Relaxed point defects in Fe13Pt3 (Amm2)

Each is one defect in a periodic cell, named by the atoms that it adds and removes. Nearby atoms may have rearranged, and its site needn't be the most stable one. Unless it was free, the lattice is the bulk crystal's, which may come from another functional.

One Fe vacancy (Fe51Pt12, net moment 152.3 μB), relaxed in r2SCAN:
63
Lattice="5.8055 8.3234 0 5.8055 -8.3234 0 -5.8055 0 -8.3755" pbc="T T T"
Fe -2.885 -2.072 -6.386
Fe 2.897 -2.036 -6.367
Fe 1.413 0 -6.422
Fe 4.366 0 -6.422
Fe 2.897 2.036 -6.367
Fe -2.885 2.071 -6.386
Pt -1.423 -4.157 -6.294
Pt 1.412 -4.152 -6.294
Fe -0.019 -1.969 -6.344
Fe 5.773 -2.024 -6.344
Pt -4.32 0 -6.324
Fe -1.494 0 -6.289
Fe -0.019 1.968 -6.344
Fe 5.773 2.023 -6.344
Pt -1.423 4.156 -6.294
Pt 1.412 4.151 -6.294
Pt 2.89 0 -4.398
Fe 1.494 -6.311 -4.255
Fe 1.425 -2.119 -4.252
Fe 4.37 -2.117 -4.252
Fe -1.486 -2.011 -4.26
Fe 0.021 0 -4.326
Fe 5.772 0 -4.301
Fe -1.486 2.011 -4.26
Fe 1.425 2.118 -4.252
Fe 4.37 2.117 -4.252
Fe 1.494 6.311 -4.255
Fe -0.002 -4.161 -4.199
Fe 2.897 -4.197 -4.182
Fe -0.002 4.16 -4.199
Fe 2.897 4.197 -4.182
Fe 2.899 -6.197 -2.163
Fe 5.789 -6.163 -2.179
Fe 1.416 -4.162 -2.228
Fe 4.386 -4.166 -2.227
Fe 5.825 -2.167 -2.186
Fe 2.901 -2.125 -2.183
Pt -1.477 0 -2.226
Pt 7.269 0 -2.205
Fe 2.901 2.125 -2.183
Fe 5.825 2.167 -2.186
Fe 1.416 4.162 -2.228
Fe 4.386 4.165 -2.227
Fe 2.899 6.196 -2.163
Fe 5.789 6.163 -2.179
Pt 1.419 0 -2.107
Pt 4.392 0 -2.12
Pt 2.9 -4.156 -0.212
Pt 2.9 4.155 -0.212
Fe 4.379 -6.267 -0.064
Fe 5.805 -4.162 -0.139
Fe 1.412 -2.059 -0.082
Fe 7.224 -2.058 -0.063
Fe 4.391 -2.048 -0.072
Fe 11.571 0 -0.052
Fe 4.391 2.048 -0.072
Fe 1.412 2.058 -0.082
Fe 7.224 2.057 -0.063
Fe 5.805 4.161 -0.139
Fe 4.379 6.266 -0.064
Fe 2.947 0 -0.025
Fe 5.821 0 -0.029
Fe 8.705 0 -0.029

One Pt vacancy (Fe52Pt11, net moment 154.4 μB), relaxed in r2SCAN:
63
Lattice="5.8055 8.3234 0 5.8055 -8.3234 0 -5.8055 0 -8.3755" pbc="T T T"
Fe -5.801 0 -8.371
Fe -2.899 0 -8.354
Fe -2.895 -2.033 -6.369
Fe -0.01 -1.985 -6.351
Fe 2.906 -2.034 -6.366
Fe 5.795 -1.988 -6.352
Fe -4.39 0 -6.376
Fe -1.429 0 -6.387
Fe 1.411 0 -6.438
Fe 4.374 0 -6.414
Fe -2.895 2.033 -6.369
Fe -0.01 1.985 -6.351
Fe 2.906 2.034 -6.366
Fe 5.795 1.988 -6.352
Pt -1.426 -4.16 -6.295
Pt 1.423 -4.16 -6.303
Pt -1.426 4.16 -6.295
Pt 1.423 4.16 -6.303
Pt 2.894 0 -4.407
Fe 1.431 -6.207 -4.274
Pt -2.961 0 -4.302
Fe 0.006 0 -4.317
Fe 1.431 6.207 -4.274
Fe 2.906 -4.163 -4.178
Fe 5.801 -4.157 -4.194
Fe -1.438 -2.09 -4.234
Fe 1.425 -2.112 -4.249
Fe 4.389 -2.095 -4.24
Fe 5.872 0 -4.207
Fe -1.438 2.09 -4.234
Fe 1.425 2.112 -4.249
Fe 4.389 2.095 -4.24
Fe 2.906 4.163 -4.178
Fe 5.801 4.157 -4.194
Fe 5.81 -6.145 -2.161
Fe 1.418 -4.196 -2.218
Fe 4.39 -4.158 -2.22
Fe 2.9 -2.134 -2.183
Fe 5.876 -2.059 -2.157
Fe 8.627 -1.996 -2.167
Fe 8.627 1.996 -2.167
Fe 2.9 2.134 -2.183
Fe 5.876 2.059 -2.157
Fe 1.418 4.196 -2.218
Fe 4.39 4.158 -2.22
Fe 5.81 6.145 -2.161
Pt -1.388 0 -2.106
Pt 1.434 0 -2.102
Pt 4.359 0 -2.115
Pt 2.914 -4.161 -0.222
Pt 2.914 4.161 -0.222
Fe 4.364 -6.283 -0.073
Fe 5.8 -4.167 -0.136
Fe 1.43 -2.058 -0.06
Fe 4.392 -2.042 -0.073
Fe 5.891 0 -0.134
Fe 8.631 0 -0.099
Fe 4.392 2.042 -0.073
Fe 1.43 2.058 -0.06
Fe 5.8 4.167 -0.136
Fe 4.364 6.283 -0.073
Fe 7.232 -2.079 -0.039
Fe 7.232 2.079 -0.039
